Relaxed structures from a DFT study of Sb on In's site in free-standing monolayer InSe

They can include metastable forms and reference structures, such as a clean host or a free molecule. Learned potentials proposed many of the starting structures, and made any amorphous part.

A slab (In71SbSe72, charge -2), relaxed in r2SCAN+rVV10:
144
Lattice="24.0428 0 0 -12.0214 20.8217 0 0 0 21" pbc="T T F"
Se 9.838 19.566 7.262
Se 5.948 19.658 7.543
Se -0.02 2.341 7.597
Se 11.988 2.316 7.634
Se 16.012 2.325 7.587
Se 20.065 2.37 7.615
Se 9.992 5.775 7.644
Se 14.006 5.79 7.604
Se 18.023 5.801 7.587
Se 7.999 9.233 7.641
Se -3.997 9.254 7.606
Se 12.01 9.254 7.61
Se 16.022 9.266 7.601
Se -5.996 12.726 7.606
Se -2.002 12.718 7.636
Se 1.997 12.7 7.634
Se 6.001 12.696 7.62
Se 10.022 12.726 7.61
Se 14.025 12.739 7.601
Se -7.977 16.196 7.642
Se -0.017 16.193 7.633
Se 3.983 16.176 7.588
Se 7.996 16.157 7.558
Se -2.037 19.666 7.648
Se 1.973 19.666 7.604
Se 7.963 2.312 7.688
Se 5.981 5.737 7.694
Se -1.997 5.757 7.702
Se 0.004 9.22 7.657
Se 3.99 9.208 7.661
Se -4.018 16.212 7.663
Se 12.082 16.237 7.653
Se -9.979 19.652 7.681
Se 1.984 5.684 7.785
Se -6.1 19.694 7.84
Se 3.939 2.24 7.888
In 11.791 20.708 8.655
In 8.026 20.798 8.727
In 6.012 17.343 8.827
In 10.013 17.407 8.794
In 16.012 0.006 8.859
In 9.982 3.462 8.928
In 14.013 3.474 8.877
In 18.03 3.481 8.86
In 7.984 6.921 8.931
In 12.005 6.945 8.89
In 16.023 6.949 8.869
In 20.026 6.943 8.896
In -6.003 10.418 8.875
In -2.002 10.397 8.908
In 1.997 10.389 8.928
In 5.991 10.391 8.912
In 10.01 10.418 8.889
In 14.018 10.435 8.874
In -8.005 13.892 8.9
In -4.013 13.887 8.909
In -0.001 13.876 8.905
In 4.005 13.874 8.886
In 8.011 13.881 8.879
In 12.029 13.918 8.883
In -2.018 17.354 8.931
In 1.999 17.351 8.88
In -0.023 20.816 8.902
In 7.996 0 8.978
In -1.957 3.429 9.015
In 5.97 3.441 9.028
In -0.007 6.92 8.99
In 3.985 6.901 8.981
In -6.028 17.329 9.014
In 1.89 3.362 9.139
In -9.952 17.364 9.059
In -8.144 20.76 9.232
Sb -11.706 20.336 11.34
In 20.113 0.05 11.511
In 16.078 0.013 11.642
In 18.04 3.494 11.64
In 6.038 17.361 11.611
In 10.053 17.44 11.579
In 10 3.469 11.713
In 14.027 3.476 11.66
In 7.997 6.935 11.716
In -4.015 6.966 11.672
In 12.014 6.951 11.673
In 16.025 6.954 11.652
In -6.006 10.428 11.657
In -2 10.408 11.695
In 2.007 10.409 11.714
In 6.01 10.423 11.696
In 10.018 10.433 11.673
In 14.019 10.442 11.657
In -7.999 13.929 11.683
In -4.007 13.886 11.697
In 0.012 13.885 11.689
In 4.024 13.895 11.671
In 8.037 13.919 11.664
In 12.044 13.939 11.665
In -2.002 17.353 11.717
In 2.023 17.359 11.664
In 0.038 20.818 11.685
In -1.868 3.415 11.825
In 5.972 3.445 11.808
In -0.003 6.931 11.773
In 3.996 6.933 11.759
In -6.055 17.324 11.803
In -10.163 17.707 11.843
In -3.95 20.817 11.75
In 1.82 3.34 11.947
In -8.115 20.706 12.067
Se 10.163 19.807 12.749
Se 6.103 19.689 12.847
Se 16.036 2.324 12.92
Se 20.002 2.294 12.889
Se 14.024 5.792 12.933
Se 18.012 5.797 12.935
Se 12.023 9.265 12.939
Se 16.02 9.266 12.922
Se 10.03 12.745 12.932
Se 14.023 12.734 12.936
Se 6.032 12.752 12.944
Se 4.039 16.219 12.923
Se 8.03 16.241 12.897
Se 11.95 16.226 12.942
Se 2.067 19.674 12.936
Se 8.041 2.318 13.034
Se 12.039 2.318 12.951
Se -2.068 5.833 12.976
Se 2.013 5.815 13.032
Se 6.022 5.801 13.034
Se 10.029 5.796 12.971
Se -4.024 9.277 12.956
Se -0.001 9.286 12.998
Se 4.022 9.285 12.994
Se 8.023 9.271 12.961
Se -6.004 12.709 12.951
Se -1.988 12.727 12.959
Se 2.026 12.743 12.96
Se -8.048 16.147 12.987
Se -3.969 16.17 13.001
Se 0.035 16.2 12.957
Se -1.916 19.66 13.001
Se 3.994 2.33 13.112
Se -5.858 19.64 13.052
Se -0.096 2.55 13.429
Se -9.513 19.376 13.738

A slab (In71SbSe72, charge -2, net moment 2 μB), relaxed in r2SCAN+rVV10:
144
Lattice="24.0428 0 0 -12.0214 20.8217 0 0 0 21" pbc="T T F"
Se 9.868 19.584 7.323
Se -0.014 2.412 7.471
Se 20.023 2.352 7.539
Se 5.931 19.648 7.538
Se 11.986 2.312 7.645
Se 15.995 2.321 7.581
Se -2.017 5.828 7.593
Se 14.003 5.795 7.623
Se 18.013 5.813 7.585
Se -4.019 9.283 7.621
Se 0.001 9.259 7.635
Se 16.015 9.28 7.639
Se 1.996 12.717 7.644
Se 6.013 12.71 7.648
Se 3.982 16.177 7.608
Se 8.011 16.167 7.6
Se 1.958 19.661 7.616
Se 7.98 2.301 7.699
Se 5.996 5.749 7.69
Se 2.005 5.751 7.677
Se 9.999 5.778 7.663
Se 4.006 9.232 7.662
Se 8.012 9.246 7.665
Se 12.015 9.264 7.654
Se -2.02 12.739 7.662
Se 10.037 12.739 7.664
Se -6.026 12.758 7.672
Se 14.025 12.751 7.676
Se -4.048 16.219 7.719
Se -0.031 16.196 7.658
Se -2.053 19.662 7.681
Se 3.986 2.228 7.815
Se 12.103 16.247 7.761
Se -8.058 16.255 7.811
Se -10.067 19.703 7.799
Se -6.114 19.686 7.867
In 23.742 0.072 8.694
In 7.991 20.806 8.717
In -1.998 3.49 8.839
In 18.017 3.482 8.832
In 6.004 17.347 8.846
In 10.004 17.413 8.845
In 15.999 0.005 8.86
In 9.991 3.464 8.945
In 14.008 3.474 8.888
In -0.008 6.936 8.907
In 7.996 6.93 8.946
In 12.008 6.945 8.92
In 16.018 6.952 8.888
In 20.021 6.957 8.876
In -6.017 10.43 8.915
In -2.007 10.411 8.912
In 2.001 10.403 8.923
In 6.004 10.402 8.935
In 10.015 10.422 8.933
In 14.017 10.432 8.932
In -0.003 13.88 8.927
In 4.005 13.877 8.908
In 8.015 13.885 8.92
In 1.994 17.35 8.899
In -0.029 20.817 8.92
In 7.988 0.002 9.006
In 1.936 3.423 8.969
In 5.987 3.45 9.008
In 3.994 6.919 8.954
In -8.025 13.903 8.983
In -4.019 13.892 8.962
In 12.028 13.907 8.968
In -2.022 17.354 8.965
In -6.028 17.349 9.083
In -10.033 17.452 9.189
In -8.134 20.798 9.232
Sb -11.762 20.424 11.399
In 20.079 0.036 11.503
In 16.065 0.006 11.647
In -1.931 3.411 11.631
In 18.032 3.482 11.617
In 6.036 17.36 11.634
In 10.062 17.404 11.634
In 10.01 3.466 11.734
In 14.027 3.471 11.676
In -3.996 6.921 11.661
In -0.002 6.918 11.695
In 3.995 6.914 11.74
In 8.003 6.933 11.734
In 12.018 6.943 11.707
In 16.029 6.941 11.676
In -5.994 10.391 11.701
In -1.992 10.392 11.701
In 2.01 10.399 11.712
In 6.011 10.411 11.723
In 10.019 10.421 11.722
In 14.024 10.422 11.72
In 0.018 13.873 11.715
In 4.023 13.884 11.696
In 8.035 13.905 11.709
In 2.029 17.352 11.687
In 0.033 20.817 11.707
In 1.927 3.389 11.766
In 5.992 3.439 11.793
In -7.983 13.854 11.764
In -3.99 13.867 11.751
In 12.043 13.907 11.753
In -1.982 17.344 11.754
In -3.955 20.814 11.784
In -5.988 17.324 11.869
In -9.956 17.487 12.003
In -8.079 20.705 12.057
Se 20.033 2.302 12.844
Se 10.116 19.796 12.789
Se 16.048 2.317 12.922
Se -2.014 5.742 12.922
Se 18.033 5.772 12.931
Se 4.046 16.211 12.948
Se 8.039 16.245 12.932
Se 6.092 19.692 12.866
Se -0.057 2.225 12.972
Se 12.043 2.315 12.976
Se 1.982 5.76 12.984
Se 6.01 5.786 13.027
Se 10.025 5.788 12.998
Se 14.032 5.78 12.96
Se -3.994 9.219 12.964
Se 0.006 9.235 12.977
Se 4.009 9.248 12.996
Se 16.034 9.241 12.971
Se 8.017 9.257 12.997
Se 12.022 9.251 12.989
Se -5.974 12.668 13.018
Se -1.972 12.696 12.993
Se 2.028 12.72 12.98
Se 6.026 12.739 12.979
Se 10.018 12.732 12.999
Se 14.028 12.711 13.026
Se 0.049 16.186 12.99
Se 11.973 16.218 13.015
Se -1.925 19.657 13.031
Se 2.063 19.67 12.955
Se 3.979 2.339 13.077
Se 8.036 2.318 13.051
Se -7.945 16.081 13.115
Se -3.935 16.153 13.067
Se -5.871 19.647 13.116
Se -9.624 19.431 13.677

A slab (In71SbSe72, charge +2), relaxed in HSE06:
144
Lattice="24.2335 0 0 -12.1167 20.9868 0 0 0 21" pbc="T T F"
Se 4.079 2.355 7.798
Se 20.155 2.355 7.798
Se 0 2.461 7.834
Se -2.029 5.859 7.846
Se 2.029 5.859 7.846
Se -8.057 16.3 7.846
Se 8.058 16.3 7.847
Se 12.117 16.277 7.798
Se -9.985 19.757 7.834
Se -6.028 19.815 7.846
Se 6.028 19.815 7.847
Se 9.986 19.757 7.835
Se 8.095 2.333 7.873
Se 12.117 2.331 7.88
Se 16.139 2.333 7.874
Se 6.068 5.844 7.873
Se 10.101 5.832 7.881
Se 14.133 5.832 7.881
Se 18.167 5.844 7.873
Se -4.041 9.336 7.878
Se 0 9.337 7.87
Se 4.042 9.336 7.878
Se 8.077 9.328 7.88
Se 12.117 9.324 7.881
Se 16.157 9.328 7.88
Se -6.052 12.819 7.878
Se -2.017 12.827 7.876
Se 2.018 12.827 7.877
Se 6.053 12.819 7.878
Se 10.09 12.811 7.874
Se 14.145 12.811 7.873
Se -4.031 16.319 7.87
Se 0 16.321 7.877
Se 4.032 16.319 7.871
Se -2.01 19.819 7.878
Se 2.011 19.819 7.878
In 0 0 8.468
In 8.106 0.005 9.128
In 12.117 0.005 9.141
In 16.128 0.005 9.129
In 4.135 0.06 9.072
In 20.099 0.061 9.072
In 6.1 3.522 9.114
In 10.113 3.507 9.139
In 14.122 3.507 9.139
In 18.135 3.522 9.115
In 2.12 3.551 9.072
In 22.115 3.551 9.072
In 0 7.016 9.112
In 4.057 7.018 9.129
In 8.094 7.004 9.139
In 12.117 6.996 9.142
In 16.141 7.004 9.138
In 20.177 7.018 9.128
In -2.02 10.501 9.134
In 2.021 10.502 9.134
In 6.063 10.491 9.141
In 10.098 10.476 9.139
In 14.136 10.476 9.139
In 18.171 10.491 9.141
In 12.117 13.944 9.115
In -4.032 13.987 9.134
In 0 13.991 9.136
In 4.033 13.987 9.134
In 8.068 13.965 9.129
In 16.166 13.965 9.128
In 10.102 17.376 9.072
In 14.133 17.376 9.072
In -6.041 17.479 9.111
In -2.012 17.486 9.134
In 2.013 17.486 9.134
In 6.042 17.479 9.112
Sb 0.001 0.001 11.714
In 8.091 0.006 11.933
In 12.117 0.004 11.943
In 16.144 0.006 11.933
In 4.125 0.074 11.86
In 20.109 0.074 11.861
In 2.127 3.536 11.86
In 6.097 3.52 11.922
In 10.11 3.506 11.94
In 14.124 3.506 11.94
In 18.138 3.52 11.922
In 22.108 3.536 11.86
In 0 7.003 11.909
In 4.05 7.004 11.933
In 8.091 7.003 11.94
In 12.117 6.996 11.944
In 16.143 7.003 11.94
In 20.184 7.004 11.933
In -2.019 10.497 11.934
In 2.02 10.497 11.934
In 6.062 10.492 11.944
In 10.098 10.479 11.941
In 14.137 10.479 11.94
In 18.172 10.492 11.943
In 12.117 13.948 11.923
In -4.036 13.99 11.934
In 0 13.991 11.936
In 4.036 13.99 11.935
In 8.077 13.978 11.934
In 16.157 13.978 11.933
In 10.119 17.378 11.861
In 14.116 17.378 11.861
In -6.051 17.485 11.909
In -2.016 17.488 11.934
In 2.017 17.488 11.934
In 6.052 17.486 11.91
Se 0 2.212 13.007
Se -10.201 19.881 13.007
Se 10.202 19.881 13.006
Se 4.049 2.338 13.186
Se 8.078 2.332 13.188
Se 12.117 2.331 13.202
Se 16.156 2.332 13.189
Se 20.186 2.338 13.186
Se -2.003 5.795 13.171
Se 2.004 5.795 13.171
Se 6.058 5.83 13.188
Se 10.097 5.83 13.201
Se 14.137 5.83 13.201
Se 18.176 5.83 13.188
Se -4.033 9.321 13.193
Se 0 9.31 13.183
Se 4.034 9.321 13.193
Se 8.077 9.328 13.202
Se 12.117 9.328 13.201
Se 16.157 9.328 13.202
Se -6.061 12.833 13.193
Se -2.02 12.825 13.192
Se 2.021 12.825 13.192
Se 6.062 12.833 13.194
Se 10.098 12.826 13.189
Se 14.137 12.826 13.189
Se -4.054 16.332 13.183
Se 0 16.325 13.192
Se 4.054 16.332 13.183
Se 12.117 16.313 13.186
Se -8.1 16.355 13.171
Se 8.101 16.355 13.172
Se -6.096 19.825 13.17
Se -2.028 19.82 13.193
Se 2.028 19.82 13.193
Se 6.097 19.825 13.171

A slab (In71SbSe72, charge +1, net moment 1 μB), relaxed in HSE06:
144
Lattice="24.2335 0 0 -12.1167 20.9868 0 0 0 21" pbc="T T F"
Se 4.052 2.341 7.836
Se 20.183 2.34 7.836
Se 0 2.38 7.841
Se -2.023 5.845 7.849
Se 2.024 5.845 7.849
Se -8.065 16.31 7.844
Se 8.066 16.309 7.844
Se 12.117 16.306 7.83
Se -10.052 19.795 7.831
Se -6.042 19.817 7.846
Se 6.042 19.817 7.846
Se 10.052 19.794 7.83
Se 8.084 2.333 7.855
Se 12.117 2.332 7.856
Se 16.151 2.333 7.855
Se 6.062 5.834 7.855
Se 10.099 5.83 7.855
Se 14.135 5.83 7.855
Se 18.172 5.834 7.855
Se -4.039 9.332 7.854
Se 0.001 9.332 7.855
Se 4.04 9.332 7.854
Se 8.078 9.327 7.855
Se 12.117 9.325 7.854
Se 16.157 9.327 7.855
Se -6.054 12.821 7.853
Se -2.018 12.825 7.854
Se 2.019 12.825 7.854
Se 6.055 12.821 7.853
Se 10.095 12.819 7.853
Se 14.139 12.819 7.853
Se -4.034 16.321 7.853
Se 0.001 16.322 7.854
Se 4.035 16.321 7.853
Se -2.015 19.82 7.854
Se 2.015 19.82 7.854
In 12.117 20.98 8.928
In 4.074 0.014 9.075
In 8.095 0.003 9.108
In 12.117 0.002 9.112
In 16.14 0.003 9.109
In 20.16 0.014 9.076
In 2.05 3.521 9.081
In 6.077 3.508 9.106
In 10.104 3.503 9.111
In 14.13 3.503 9.111
In 18.158 3.508 9.106
In 22.185 3.521 9.081
In 0.001 7.008 9.105
In 4.05 7.008 9.109
In 8.086 6.999 9.111
In 12.117 6.995 9.111
In 16.149 6.999 9.111
In 20.184 7.008 9.109
In -6.06 10.492 9.111
In -2.02 10.497 9.11
In 2.021 10.497 9.11
In 6.061 10.492 9.112
In 10.099 10.484 9.11
In 14.136 10.484 9.11
In -4.036 13.988 9.109
In 0.001 13.991 9.11
In 4.037 13.988 9.11
In 8.073 13.975 9.107
In 12.117 13.969 9.103
In 16.162 13.975 9.107
In 10.092 17.45 9.072
In 14.143 17.45 9.072
In -6.048 17.483 9.101
In -2.015 17.488 9.11
In 2.016 17.488 9.11
In 6.049 17.483 9.102
In 4.11 0.036 11.87
In 8.097 0.004 11.91
In 12.117 0.002 11.912
In 16.138 0.004 11.91
In 20.125 0.036 11.87
In 2.086 3.545 11.875
In 6.083 3.512 11.908
In 10.105 3.503 11.912
In 14.129 3.503 11.912
In 18.152 3.512 11.908
In 22.149 3.545 11.875
In 0.001 7.009 11.903
In 4.053 7.012 11.911
In 8.087 6.999 11.911
In 12.117 6.995 11.912
In 16.148 6.999 11.911
In 20.181 7.012 11.91
In -6.06 10.493 11.912
In -2.02 10.498 11.91
In 2.021 10.498 11.91
In 6.061 10.493 11.912
In 10.099 10.484 11.911
In 14.136 10.484 11.91
In -4.036 13.989 11.909
In 0.001 13.992 11.91
In 4.037 13.989 11.91
In 8.072 13.972 11.909
In 12.117 13.962 11.905
In 16.162 13.972 11.908
In 10.094 17.407 11.866
In 14.141 17.407 11.866
In -6.049 17.483 11.9
In -2.016 17.488 11.91
In 2.017 17.488 11.91
In 6.05 17.483 11.9
Sb 0.001 0.008 12.03
Se 4.044 2.334 13.162
Se 8.082 2.332 13.166
Se 12.117 2.332 13.169
Se 16.152 2.332 13.167
Se 20.19 2.334 13.163
Se 0 2.412 13.166
Se -2.021 5.835 13.162
Se 2.021 5.835 13.163
Se 6.061 5.833 13.167
Se 10.099 5.83 13.169
Se 14.135 5.83 13.169
Se 18.173 5.833 13.167
Se -4.038 9.333 13.17
Se 0 9.328 13.165
Se 4.039 9.332 13.17
Se 8.078 9.328 13.169
Se 12.117 9.326 13.168
Se 16.156 9.328 13.168
Se -6.055 12.825 13.168
Se -2.019 12.827 13.166
Se 2.019 12.827 13.166
Se 6.056 12.825 13.169
Se 10.097 12.821 13.165
Se 14.138 12.821 13.165
Se -8.077 16.322 13.158
Se -4.041 16.325 13.162
Se 0 16.323 13.166
Se 4.042 16.325 13.163
Se 8.079 16.322 13.158
Se 12.117 16.316 13.158
Se -10.042 19.785 13.152
Se -6.058 19.82 13.159
Se -2.017 19.819 13.169
Se 2.018 19.819 13.169
Se 6.059 19.82 13.159
Se 10.043 19.785 13.152

A slab (In71SbSe72, charge +1, net moment 1 μB), relaxed in HSE06:
144
Lattice="24.2335 0 0 -12.1167 20.9868 0 0 0 21" pbc="T T F"
Se -8.038 16.284 7.737
Se 8.043 16.284 7.738
Se 12.119 16.278 7.695
Se -10.01 19.769 7.689
Se 10.015 19.77 7.691
Se 8.077 2.337 7.817
Se 12.119 2.333 7.817
Se 16.161 2.337 7.818
Se 4.027 2.365 7.816
Se 20.211 2.365 7.818
Se 6.054 5.83 7.822
Se 10.097 5.825 7.813
Se 14.142 5.825 7.813
Se 18.184 5.83 7.823
Se -4.026 9.316 7.818
Se 0.002 9.314 7.832
Se 4.03 9.316 7.817
Se 8.072 9.315 7.802
Se 12.119 9.313 7.795
Se 16.166 9.315 7.803
Se -6.04 12.805 7.79
Se -2.011 12.817 7.808
Se 2.016 12.817 7.808
Se 6.045 12.806 7.79
Se 10.089 12.8 7.771
Se 14.149 12.8 7.771
Se -4.022 16.317 7.788
Se 0.002 16.322 7.802
Se 4.027 16.317 7.788
Se -6.034 19.822 7.777
Se -2.013 19.825 7.808
Se 2.017 19.825 7.809
Se 6.038 19.822 7.777
Se 0.002 2.314 7.905
Se -2.006 5.807 7.866
Se 2.01 5.807 7.865
In 12.12 20.835 8.803
In 10.087 17.424 8.926
In 14.151 17.424 8.925
In 4.073 0.013 8.994
In 20.164 0.012 8.994
In 10.098 10.474 9.045
In 14.14 10.474 9.046
In 4.036 13.985 9.05
In 8.069 13.963 9.026
In 12.119 13.956 9.001
In 16.169 13.963 9.026
In -6.045 17.479 9.018
In 6.049 17.478 9.019
In 8.093 0.004 9.061
In 12.119 0.003 9.071
In 16.145 0.004 9.061
In 2.039 3.497 9.14
In 6.071 3.508 9.076
In 10.103 3.5 9.072
In 14.135 3.5 9.072
In 18.167 3.508 9.078
In 22.2 3.497 9.141
In -4.039 6.998 9.086
In 0.002 7.002 9.112
In 4.044 6.997 9.086
In 8.083 6.993 9.07
In 12.119 6.989 9.064
In 16.156 6.993 9.071
In -6.051 10.482 9.06
In -2.016 10.493 9.076
In 2.02 10.493 9.076
In 6.056 10.482 9.06
In -4.031 13.985 9.05
In 0.002 13.991 9.062
In -2.013 17.488 9.056
In 2.017 17.488 9.056
In 10.121 17.4 11.716
In 14.117 17.399 11.715
Sb 0 0.111 11.817
In 4.084 0.061 11.788
In 20.153 0.06 11.789
In 10.1 10.482 11.845
In 14.138 10.482 11.846
In 4.045 14.001 11.85
In 8.083 13.985 11.828
In 12.119 13.954 11.804
In 16.154 13.986 11.828
In -6.062 17.49 11.816
In 6.066 17.49 11.817
In 8.079 0.008 11.863
In 12.119 0.004 11.871
In 16.158 0.008 11.863
In 6.072 3.515 11.878
In 10.103 3.501 11.873
In 14.135 3.501 11.873
In 18.166 3.516 11.88
In -2.029 3.565 11.944
In 2.034 3.565 11.943
In -4.054 7.03 11.886
In 0.002 7.033 11.91
In 4.058 7.029 11.885
In 8.086 6.999 11.87
In 12.119 6.993 11.865
In 16.151 6.999 11.871
In -6.064 10.505 11.86
In -2.022 10.514 11.876
In 2.026 10.514 11.876
In 6.069 10.505 11.86
In -4.041 14.002 11.85
In 0.002 14.004 11.862
In -2.019 17.495 11.856
In 2.023 17.495 11.856
Se 12.119 16.315 13.041
Se -10.174 19.818 12.95
Se 10.175 19.816 12.954
Se 4.046 2.323 13.135
Se 8.078 2.33 13.126
Se 12.119 2.332 13.129
Se 16.16 2.33 13.127
Se 20.193 2.322 13.137
Se 6.065 5.838 13.135
Se 10.101 5.831 13.125
Se 14.136 5.831 13.126
Se 18.172 5.838 13.137
Se 8.084 9.335 13.115
Se 12.119 9.331 13.109
Se 16.154 9.335 13.116
Se -4.048 9.358 13.133
Se 0.002 9.366 13.145
Se 4.052 9.358 13.132
Se -6.069 12.847 13.103
Se 6.073 12.846 13.103
Se 10.104 12.829 13.082
Se 14.134 12.829 13.083
Se -2.024 12.851 13.118
Se 2.028 12.85 13.118
Se -8.11 16.35 13.058
Se -4.059 16.341 13.096
Se 0.002 16.337 13.114
Se 4.062 16.34 13.097
Se 8.114 16.349 13.057
Se -6.101 19.821 13.085
Se -2.028 19.823 13.118
Se 2.031 19.823 13.118
Se 6.104 19.821 13.085
Se -2.034 5.887 13.17
Se 2.038 5.887 13.17
Se 0.003 2.514 13.311

A slab (In71SbSe72), relaxed in HSE06:
144
Lattice="24.2335 0 0 -12.1167 20.9868 0 0 0 21" pbc="T T F"
Se -0.01 2.425 7.431
Se 20.145 2.357 7.444
Se 10.009 19.778 7.437
Se 16.113 2.336 7.529
Se -2.042 5.897 7.493
Se 18.147 5.86 7.528
Se 5.984 19.8 7.491
Se 8.053 2.318 7.633
Se 12.082 2.329 7.584
Se 2.032 5.831 7.569
Se 6.052 5.8 7.627
Se 10.08 5.826 7.605
Se 14.11 5.842 7.568
Se 0.002 9.344 7.566
Se 4.046 9.318 7.602
Se 8.079 9.325 7.615
Se 12.109 9.34 7.605
Se -4.056 9.364 7.56
Se 16.138 9.354 7.585
Se -2.034 12.842 7.601
Se 2.017 12.823 7.588
Se 6.067 12.819 7.602
Se 10.118 12.843 7.629
Se 14.133 12.85 7.635
Se -6.075 12.862 7.618
Se -0.025 16.322 7.601
Se 4.023 16.308 7.567
Se 8.08 16.307 7.57
Se -2.062 19.812 7.617
Se 1.976 19.812 7.56
Se 4.046 2.233 7.716
Se -4.079 16.343 7.663
Se 12.204 16.364 7.718
Se -8.138 16.393 7.791
Se -6.15 19.832 7.79
Se -10.186 19.869 7.843
In 20.133 0.009 8.665
In 23.981 0.145 8.733
In 18.141 3.514 8.749
In 22.174 3.539 8.665
In 16.117 0.002 8.783
In 2.005 3.49 8.795
In 14.109 3.504 8.811
In -0.007 7.002 8.789
In 12.101 7.002 8.846
In 16.133 7.011 8.811
In 20.17 7.022 8.784
In -6.072 10.516 8.839
In -2.025 10.5 8.826
In 2.02 10.492 8.839
In -0.003 13.989 8.849
In 4.038 13.986 8.839
In 2.008 17.486 8.827
In 6.047 17.488 8.79
In 10.094 17.498 8.799
In -0.029 20.982 8.838
In 8.062 -0.001 8.915
In 6.051 3.479 8.912
In 10.077 3.493 8.863
In 4.038 6.988 8.858
In 8.068 6.989 8.868
In 6.059 10.49 8.862
In 10.096 10.501 8.868
In 14.126 10.509 8.863
In -4.048 14 8.885
In 8.08 13.991 8.859
In 12.127 14.005 8.914
In 16.146 14.002 8.917
In -2.034 17.488 8.885
In -6.063 17.488 9.008
In -8.149 20.967 9.148
In -10.118 17.558 9.153
In 20.135 0.052 11.454
In 18.144 3.513 11.55
In 22.142 3.506 11.454
In 16.156 0.004 11.583
In 2.07 3.47 11.592
In 14.125 3.503 11.61
In -0.005 6.974 11.587
In 12.108 6.998 11.645
In 16.143 6.999 11.61
In 20.19 6.983 11.584
In -6.043 10.468 11.637
In -2.008 10.471 11.626
In 2.025 10.479 11.638
In 0.019 13.976 11.648
In 4.051 13.986 11.638
In 2.04 17.485 11.626
In 6.07 17.498 11.589
In 10.141 17.453 11.597
Sb -11.998 20.904 11.585
In 0.026 20.981 11.636
In 6.062 3.469 11.711
In 10.093 3.496 11.663
In 4.037 6.973 11.659
In 8.072 6.99 11.668
In 6.06 10.488 11.662
In 10.097 10.499 11.668
In 14.133 10.494 11.663
In -8.038 13.938 11.708
In -4.014 13.966 11.686
In 8.092 13.998 11.66
In 12.14 14.003 11.713
In -1.988 17.475 11.685
In -3.973 20.974 11.706
In -6.006 17.456 11.805
In -9.985 17.57 11.983
In -8.09 20.85 11.978
Se -0.082 2.258 12.709
Se 10.1 19.923 12.709
Se 16.162 2.334 12.835
Se 20.181 2.336 12.772
Se -2.025 5.777 12.81
Se 18.172 5.818 12.836
Se 6.09 19.845 12.814
Se 12.133 2.33 12.888
Se 1.984 5.783 12.868
Se 6.053 5.828 12.929
Se 10.1 5.831 12.912
Se 14.139 5.825 12.877
Se -4.02 9.285 12.873
Se 0.006 9.287 12.871
Se 4.034 9.31 12.903
Se 8.077 9.326 12.918
Se 12.114 9.32 12.912
Se 16.162 9.31 12.888
Se -6.01 12.758 12.938
Se -1.982 12.784 12.905
Se 2.041 12.808 12.896
Se 6.066 12.831 12.904
Se 10.094 12.828 12.929
Se 0.05 16.305 12.905
Se 4.072 16.331 12.871
Se 8.094 16.369 12.871
Se -1.94 19.808 12.938
Se 2.06 19.82 12.873
Se 8.102 2.332 12.953
Se 4.015 2.353 12.972
Se 14.144 12.801 12.953
Se -7.976 16.19 13.037
Se -3.953 16.27 12.981
Se 12.085 16.333 12.975
Se -5.894 19.796 13.034
Se -9.652 19.568 13.569
